Relaxed structures from a DFT study of the etch step *WI3 + *I → WI4(g) (the W is an adatom, and takes I from the terrace) on W(110) with 3.5 I per nm² on its terrace

They can include metastable forms and reference structures, such as a clean host or a free molecule. Learned potentials proposed many of the starting structures, and made any amorphous part.

A slab (I7W65), relaxed in r2SCAN+rVV10 with the first 32 atoms held:
72
Lattice="10.9511 0 0 -3.6504 10.3248 0 0 0 25" pbc="T T F"
W 0.913 1.291 6
W 3.65 1.291 6
W 6.388 1.291 6
W 9.126 1.291 6
W 0 3.872 6
W 2.738 3.872 6
W 5.475 3.872 6
W 8.213 3.872 6
W -0.913 6.453 6
W 1.825 6.453 6
W 4.563 6.453 6
W 7.301 6.453 6
W -1.825 9.034 6
W 0.913 9.034 6
W 3.65 9.034 6
W 6.388 9.034 6
W 0 0 8.235
W 2.738 0 8.235
W 5.476 0 8.235
W 8.213 0 8.235
W -0.913 2.581 8.235
W 1.825 2.581 8.235
W 4.563 2.581 8.235
W 7.301 2.581 8.235
W -1.825 5.162 8.235
W 0.913 5.162 8.235
W 3.65 5.162 8.235
W 6.388 5.162 8.235
W -2.738 7.744 8.235
W 0 7.744 8.235
W 2.738 7.744 8.235
W 5.475 7.744 8.235
W 3.678 9.051 10.449
W 0.923 1.287 10.457
W 3.639 1.295 10.487
W 6.373 1.289 10.456
W 9.127 1.292 10.477
W -0.011 3.857 10.479
W 2.727 3.869 10.478
W 5.472 3.88 10.455
W 8.202 3.873 10.47
W -0.914 6.442 10.489
W 1.809 6.458 10.455
W 4.564 6.452 10.485
W 7.297 6.457 10.497
W -1.829 9.027 10.473
W 0.921 9.045 10.473
W 6.397 9.036 10.476
W 8.15 0.019 12.612
W -0.89 2.549 12.598
W 4.561 2.608 12.618
W 7.275 2.58 12.636
W 6.379 5.144 12.632
W 2.748 7.777 12.616
W 8.205 7.755 12.647
W 2.705 0.023 12.653
W 1.816 2.606 12.705
W 0.902 5.139 12.656
W 3.616 5.205 12.693
W 9.079 5.165 12.731
W -3.616 10.319 12.658
W 1.858 10.301 12.669
W 0.019 7.747 12.753
W 5.499 7.744 12.764
W 1.599 6.763 14.568
I 4.161 0.981 14.93
I 8.682 3.226 14.966
I 5.847 9.622 14.963
I 5.244 5.783 15.052
I -1.575 7.027 15.088
I 1.514 3.972 15.294
I 2.014 7.957 16.953

A slab (I7W65), relaxed in r2SCAN+rVV10 with the first 32 atoms held:
72
Lattice="10.9511 0 0 -3.6504 10.3248 0 0 0 25" pbc="T T F"
W 0.913 1.291 6
W 3.65 1.291 6
W 6.388 1.291 6
W 9.126 1.291 6
W 0 3.872 6
W 2.738 3.872 6
W 5.475 3.872 6
W 8.213 3.872 6
W -0.913 6.453 6
W 1.825 6.453 6
W 4.563 6.453 6
W 7.301 6.453 6
W -1.825 9.034 6
W 0.913 9.034 6
W 3.65 9.034 6
W 6.388 9.034 6
W 0 0 8.235
W 2.738 0 8.235
W 5.476 0 8.235
W 8.213 0 8.235
W -0.913 2.581 8.235
W 1.825 2.581 8.235
W 4.563 2.581 8.235
W 7.301 2.581 8.235
W -1.825 5.162 8.235
W 0.913 5.162 8.235
W 3.65 5.162 8.235
W 6.388 5.162 8.235
W -2.738 7.744 8.235
W 0 7.744 8.235
W 2.738 7.744 8.235
W 5.475 7.744 8.235
W 0.906 1.259 10.449
W 3.652 1.29 10.485
W 6.38 1.291 10.456
W 9.122 1.305 10.456
W -0.008 3.86 10.473
W 2.728 3.885 10.455
W 5.475 3.883 10.479
W 8.205 3.882 10.487
W 7.308 6.444 10.458
W -0.907 6.459 10.474
W 1.835 6.458 10.49
W 4.573 6.468 10.479
W -1.824 9.025 10.477
W 0.908 9.036 10.497
W 3.645 9.044 10.47
W 6.387 9.032 10.478
W 5.49 0.014 12.632
W 8.206 0.025 12.637
W 10.912 0.053 12.613
W 1.797 2.561 12.616
W 7.276 2.574 12.619
W -0.015 7.748 12.649
W 5.513 7.733 12.599
W -0.879 2.559 12.669
W 4.511 2.599 12.693
W 3.667 5.18 12.657
W 6.36 5.163 12.707
W 9.093 5.186 12.655
W -2.722 7.713 12.659
W 2.72 7.787 12.732
W 0.916 5.144 12.754
W -0.905 10.303 12.764
W 2.372 3.979 14.569
I 8.677 3.492 14.931
I 4.419 8.805 14.966
I -2.558 9.348 14.963
I 4.515 0.873 15.053
I 1.064 6.887 15.089
I 4.974 4.99 15.296
I 1.383 3.188 16.953

A slab (I7W65), relaxed in r2SCAN+rVV10 with the first 32 atoms held:
72
Lattice="10.9511 0 0 -3.6504 10.3248 0 0 0 25" pbc="T T F"
W 0.913 1.291 6
W 3.65 1.291 6
W 6.388 1.291 6
W 9.126 1.291 6
W 0 3.872 6
W 2.738 3.872 6
W 5.475 3.872 6
W 8.213 3.872 6
W -0.913 6.453 6
W 1.825 6.453 6
W 4.563 6.453 6
W 7.301 6.453 6
W -1.825 9.034 6
W 0.913 9.034 6
W 3.65 9.034 6
W 6.388 9.034 6
W 0 0 8.235
W 2.738 0 8.235
W 5.476 0 8.235
W 8.213 0 8.235
W -0.913 2.581 8.235
W 1.825 2.581 8.235
W 4.563 2.581 8.235
W 7.301 2.581 8.235
W -1.825 5.162 8.235
W 0.913 5.162 8.235
W 3.65 5.162 8.235
W 6.388 5.162 8.235
W -2.738 7.744 8.235
W 0 7.744 8.235
W 2.738 7.744 8.235
W 5.475 7.744 8.235
W 3.641 1.279 10.438
W 7.304 6.46 10.427
W 0.895 1.297 10.491
W 6.378 1.294 10.473
W 9.121 1.289 10.501
W 0.007 3.87 10.482
W 2.733 3.861 10.474
W 5.489 3.867 10.475
W 8.223 3.879 10.496
W 1.842 6.45 10.462
W -0.902 6.453 10.478
W 4.561 6.452 10.483
W -1.829 9.039 10.463
W 0.921 9.021 10.48
W 3.641 9.029 10.47
W 6.391 9.048 10.462
W 0.953 5.162 12.643
W 0.012 7.719 12.624
W 8.203 7.728 12.614
W 5.483 7.756 12.614
W -0.918 10.314 12.599
W 8.205 0.009 12.651
W 4.533 2.513 12.663
W 1.84 2.585 12.688
W 7.248 2.623 12.734
W 3.683 5.155 12.672
W 6.443 5.196 12.69
W 9.1 5.178 12.657
W 2.732 7.749 12.692
W -3.623 10.311 12.663
W 1.841 10.317 12.666
W -0.9 2.594 12.755
W 5.745 3.62 14.625
I -1.45 8.692 14.923
I 9.633 0.755 14.984
I -0.467 4.505 14.985
I 4.972 6.299 15.032
I 2.352 9.155 15.177
I 3.115 2.543 15.284
I 6.964 2.832 16.87

A slab (I3W64), relaxed in r2SCAN+rVV10 with the first 32 atoms held:
67
Lattice="10.9511 0 0 -3.6504 10.3248 0 0 0 25" pbc="T T F"
W 0.913 1.291 6
W 3.65 1.291 6
W 6.388 1.291 6
W 9.126 1.291 6
W 0 3.872 6
W 2.738 3.872 6
W 5.475 3.872 6
W 8.213 3.872 6
W -0.913 6.453 6
W 1.825 6.453 6
W 4.563 6.453 6
W 7.301 6.453 6
W -1.825 9.034 6
W 0.913 9.034 6
W 3.65 9.034 6
W 6.388 9.034 6
W 0 0 8.235
W 2.738 0 8.235
W 5.476 0 8.235
W 8.213 0 8.235
W -0.913 2.581 8.235
W 1.825 2.581 8.235
W 4.563 2.581 8.235
W 7.301 2.581 8.235
W -1.825 5.162 8.235
W 0.913 5.162 8.235
W 3.65 5.162 8.235
W 6.388 5.162 8.235
W -2.738 7.744 8.235
W 0 7.744 8.235
W 2.738 7.744 8.235
W 5.475 7.744 8.235
W 0.913 1.289 10.487
W 3.662 1.297 10.472
W 6.389 1.304 10.466
W 9.127 1.274 10.463
W -0.003 3.871 10.479
W 2.735 3.877 10.474
W 5.477 3.875 10.469
W 8.22 3.867 10.488
W -0.924 6.445 10.478
W 7.305 6.436 10.469
W 1.834 6.464 10.468
W 4.56 6.455 10.477
W -1.825 9.031 10.484
W 0.909 9.041 10.491
W 3.645 9.039 10.479
W 6.395 9.026 10.476
W 1.859 2.572 12.637
W 4.556 2.574 12.635
W 7.283 2.577 12.623
W 0.943 5.15 12.641
W 3.648 5.148 12.641
W 6.389 5.157 12.631
W 0.018 7.74 12.639
W 5.471 7.745 12.621
W 4.57 10.321 12.616
W 2.717 0.026 12.68
W 5.463 0.017 12.676
W 10.901 0.036 12.672
W 10.039 2.552 12.665
W 9.086 5.198 12.681
W -2.711 7.73 12.676
W 2.792 7.71 12.67
I -0.469 4.205 14.943
I 1.513 8.646 14.969
I -2.44 9.426 14.977

A slab (I3W64), relaxed in r2SCAN+rVV10 with the first 32 atoms held:
67
Lattice="10.9511 0 0 -3.6504 10.3248 0 0 0 25" pbc="T T F"
W 0.913 1.291 6
W 3.65 1.291 6
W 6.388 1.291 6
W 9.126 1.291 6
W 0 3.872 6
W 2.738 3.872 6
W 5.475 3.872 6
W 8.213 3.872 6
W -0.913 6.453 6
W 1.825 6.453 6
W 4.563 6.453 6
W 7.301 6.453 6
W -1.825 9.034 6
W 0.913 9.034 6
W 3.65 9.034 6
W 6.388 9.034 6
W 0 0 8.235
W 2.738 0 8.235
W 5.476 0 8.235
W 8.213 0 8.235
W -0.913 2.581 8.235
W 1.825 2.581 8.235
W 4.563 2.581 8.235
W 7.301 2.581 8.235
W -1.825 5.162 8.235
W 0.913 5.162 8.235
W 3.65 5.162 8.235
W 6.388 5.162 8.235
W -2.738 7.744 8.235
W 0 7.744 8.235
W 2.738 7.744 8.235
W 5.475 7.744 8.235
W 0.914 1.291 10.477
W 3.651 1.286 10.492
W 6.386 1.292 10.474
W 9.122 1.293 10.483
W 0.007 3.868 10.478
W 2.737 3.872 10.451
W 5.48 3.873 10.492
W 8.223 3.882 10.467
W 1.831 6.448 10.478
W -0.909 6.451 10.464
W 4.563 6.451 10.476
W 7.298 6.457 10.486
W -1.83 9.036 10.486
W 0.906 9.022 10.467
W 3.647 9.037 10.484
W 6.377 9.042 10.452
W 4.527 2.607 12.64
W 10.004 2.6 12.644
W -1.82 5.165 12.635
W 0.913 5.162 12.632
W -2.716 7.728 12.62
W -0.001 7.738 12.635
W 2.709 7.77 12.644
W 4.594 10.303 12.643
W 10.926 0.003 12.652
W 1.815 2.597 12.654
W 7.323 2.589 12.671
W 3.632 5.167 12.654
W 6.432 5.156 12.668
W 5.464 7.766 12.652
W -0.892 10.286 12.668
W 1.825 10.302 12.671
I 5.886 1.645 14.941
I 1.407 0.943 14.958
I 5.056 6.102 14.958

A slab (I3W64), relaxed in r2SCAN+rVV10 with the first 32 atoms held:
67
Lattice="10.9511 0 0 -3.6504 10.3248 0 0 0 25" pbc="T T F"
W 0.913 1.291 6
W 3.65 1.291 6
W 6.388 1.291 6
W 9.126 1.291 6
W 0 3.872 6
W 2.738 3.872 6
W 5.475 3.872 6
W 8.213 3.872 6
W -0.913 6.453 6
W 1.825 6.453 6
W 4.563 6.453 6
W 7.301 6.453 6
W -1.825 9.034 6
W 0.913 9.034 6
W 3.65 9.034 6
W 6.388 9.034 6
W 0 0 8.235
W 2.738 0 8.235
W 5.476 0 8.235
W 8.213 0 8.235
W -0.913 2.581 8.235
W 1.825 2.581 8.235
W 4.563 2.581 8.235
W 7.301 2.581 8.235
W -1.825 5.162 8.235
W 0.913 5.162 8.235
W 3.65 5.162 8.235
W 6.388 5.162 8.235
W -2.738 7.744 8.235
W 0 7.744 8.235
W 2.738 7.744 8.235
W 5.475 7.744 8.235
W 0.909 1.295 10.488
W 3.653 1.289 10.476
W 6.388 1.287 10.489
W 9.126 1.286 10.473
W 0.004 3.886 10.467
W 2.743 3.869 10.483
W 5.48 3.869 10.451
W 8.218 3.87 10.487
W 4.567 6.448 10.483
W -0.918 6.457 10.482
W 1.825 6.456 10.463
W 7.3 6.457 10.477
W -1.832 9.039 10.452
W 0.907 9.039 10.483
W 3.639 9.026 10.466
W 6.385 9.035 10.491
W 2.711 0.007 12.647
W 1.81 2.608 12.639
W 7.283 2.612 12.632
W 6.397 5.142 12.65
W 0.912 5.168 12.637
W 3.629 5.164 12.628
W 0.001 7.729 12.626
W 2.732 7.739 12.629
W -0.914 2.605 12.671
W 4.558 2.603 12.652
W -1.801 5.139 12.651
W -2.718 7.743 12.651
W 5.427 7.754 12.664
W -3.603 10.311 12.658
W 1.868 10.296 12.681
W 4.536 10.318 12.667
I 9.609 0.941 14.942
I 4.127 0.949 14.957
I 6.811 6.803 14.954

A slab (I7W65), relaxed in r2SCAN+rVV10 with the first 32 atoms held:
72
Lattice="10.9511 0 0 -3.6504 10.3248 0 0 0 25" pbc="T T F"
W 0.913 1.291 6
W 3.65 1.291 6
W 6.388 1.291 6
W 9.126 1.291 6
W 0 3.872 6
W 2.738 3.872 6
W 5.475 3.872 6
W 8.213 3.872 6
W -0.913 6.453 6
W 1.825 6.453 6
W 4.563 6.453 6
W 7.301 6.453 6
W -1.825 9.034 6
W 0.913 9.034 6
W 3.65 9.034 6
W 6.388 9.034 6
W 0 0 8.235
W 2.738 0 8.235
W 5.476 0 8.235
W 8.213 0 8.235
W -0.913 2.581 8.235
W 1.825 2.581 8.235
W 4.563 2.581 8.235
W 7.301 2.581 8.235
W -1.825 5.162 8.235
W 0.913 5.162 8.235
W 3.65 5.162 8.235
W 6.388 5.162 8.235
W -2.738 7.744 8.235
W 0 7.744 8.235
W 2.738 7.744 8.235
W 5.475 7.744 8.235
W 0.921 1.3 10.482
W 3.628 1.283 10.455
W 6.381 1.301 10.463
W 9.112 1.282 10.458
W 0 3.872 10.479
W 2.734 3.87 10.486
W 5.476 3.872 10.481
W 8.217 3.874 10.486
W -0.92 6.444 10.483
W 4.57 6.443 10.463
W 1.839 6.462 10.458
W 7.323 6.461 10.456
W -1.825 9.034 10.464
W 0.903 9.04 10.475
W 3.65 9.034 10.474
W 6.398 9.029 10.475
W 8.175 0.019 12.635
W 10.006 2.569 12.607
W 0.946 5.175 12.607
W 2.776 7.724 12.634
W 5.469 7.745 12.632
W 0.017 7.768 12.647
W 1.831 10.323 12.633
W 7.284 10.3 12.646
W 2.714 0.005 12.65
W 1.805 2.563 12.741
W 4.552 2.587 12.663
W 7.307 2.552 12.725
W -1.805 5.181 12.741
W 3.645 5.192 12.726
W 6.399 5.157 12.664
W -2.715 7.739 12.65
W 5.476 3.871 14.595
I 0.002 3.87 14.876
I 1.514 8.686 14.956
I 5.791 9.381 14.955
I 2.399 1.096 15.208
I 8.563 6.648 15.209
I 7.391 2.352 15.672
I 3.56 5.389 15.673

A slab (I7W65), relaxed in r2SCAN+rVV10 with the first 32 atoms held:
72
Lattice="10.9511 0 0 -3.6504 10.3248 0 0 0 25" pbc="T T F"
W 0.913 1.291 6
W 3.65 1.291 6
W 6.388 1.291 6
W 9.126 1.291 6
W 0 3.872 6
W 2.738 3.872 6
W 5.475 3.872 6
W 8.213 3.872 6
W -0.913 6.453 6
W 1.825 6.453 6
W 4.563 6.453 6
W 7.301 6.453 6
W -1.825 9.034 6
W 0.913 9.034 6
W 3.65 9.034 6
W 6.388 9.034 6
W 0 0 8.235
W 2.738 0 8.235
W 5.476 0 8.235
W 8.213 0 8.235
W -0.913 2.581 8.235
W 1.825 2.581 8.235
W 4.563 2.581 8.235
W 7.301 2.581 8.235
W -1.825 5.162 8.235
W 0.913 5.162 8.235
W 3.65 5.162 8.235
W 6.388 5.162 8.235
W -2.738 7.744 8.235
W 0 7.744 8.235
W 2.738 7.744 8.235
W 5.475 7.744 8.235
W -0.897 6.442 10.434
W 0.895 1.267 10.455
W 3.643 1.3 10.494
W 6.383 1.294 10.459
W 9.121 1.282 10.489
W -0.002 3.861 10.478
W 2.736 3.873 10.468
W 5.464 3.876 10.493
W 8.215 3.867 10.469
W 1.834 6.458 10.478
W 4.579 6.478 10.455
W 7.301 6.453 10.472
W -1.826 9.034 10.472
W 0.917 9.034 10.469
W 3.657 9.042 10.489
W 6.399 9.027 10.485
W 2.736 0.002 12.627
W 8.168 0.032 12.625
W 10.007 2.569 12.642
W 9.129 5.146 12.639
W 6.386 5.163 12.626
W -2.675 7.699 12.601
W 0.016 7.746 12.639
W 2.739 7.777 12.642
W 0.014 0.001 12.718
W 1.823 2.568 12.682
W 4.581 2.569 12.741
W 7.307 2.582 12.669
W 0.864 5.197 12.693
W 3.662 5.169 12.681
W 5.479 7.73 12.718
W 1.827 10.319 12.669
W 2.654 3.931 14.608
I 0.219 1.761 15.035
I 7.746 4.314 14.964
I 3.889 6.95 15.036
I 7.298 8.392 15.04
I 0.342 9.326 14.964
I 0.582 5.395 15.583
I 4.624 2.536 15.767

A slab (I7W65), relaxed in r2SCAN+rVV10 with the first 32 atoms held:
72
Lattice="10.9511 0 0 -3.6504 10.3248 0 0 0 25" pbc="T T F"
W 0.913 1.291 6
W 3.65 1.291 6
W 6.388 1.291 6
W 9.126 1.291 6
W 0 3.872 6
W 2.738 3.872 6
W 5.475 3.872 6
W 8.213 3.872 6
W -0.913 6.453 6
W 1.825 6.453 6
W 4.563 6.453 6
W 7.301 6.453 6
W -1.825 9.034 6
W 0.913 9.034 6
W 3.65 9.034 6
W 6.388 9.034 6
W 0 0 8.235
W 2.738 0 8.235
W 5.476 0 8.235
W 8.213 0 8.235
W -0.913 2.581 8.235
W 1.825 2.581 8.235
W 4.563 2.581 8.235
W 7.301 2.581 8.235
W -1.825 5.162 8.235
W 0.913 5.162 8.235
W 3.65 5.162 8.235
W 6.388 5.162 8.235
W -2.738 7.744 8.235
W 0 7.744 8.235
W 2.738 7.744 8.235
W 5.475 7.744 8.235
W 0.895 1.269 10.447
W 6.399 9.03 10.45
W 3.648 1.295 10.455
W 6.382 1.292 10.468
W 9.118 1.295 10.495
W -0.003 3.872 10.469
W 2.737 3.878 10.477
W 5.482 3.877 10.498
W 8.221 3.875 10.486
W 7.3 6.447 10.467
W -0.893 6.454 10.474
W 1.838 6.454 10.486
W 4.584 6.464 10.459
W -1.832 9.032 10.482
W 0.897 9.026 10.458
W 3.652 9.034 10.474
W 2.77 0.005 12.642
W 5.453 0.009 12.624
W 1.809 2.552 12.642
W -1.798 5.136 12.634
W 5.521 7.748 12.638
W 2.693 7.781 12.626
W 8.187 7.772 12.636
W 4.593 10.296 12.617
W 10.935 0.019 12.676
W -0.909 2.568 12.672
W 4.502 2.602 12.71
W 7.263 2.571 12.741
W 0.91 5.147 12.75
W 3.668 5.163 12.721
W 6.393 5.162 12.654
W 0.047 7.716 12.656
W 2.755 3.741 14.615
I 6.804 0.72 14.926
I -1.322 8.696 14.941
I 7.766 4.408 14.977
I 4.143 7.064 14.961
I -0.303 1.358 15.183
I 0.732 5.29 15.604
I 4.093 2.741 16.71
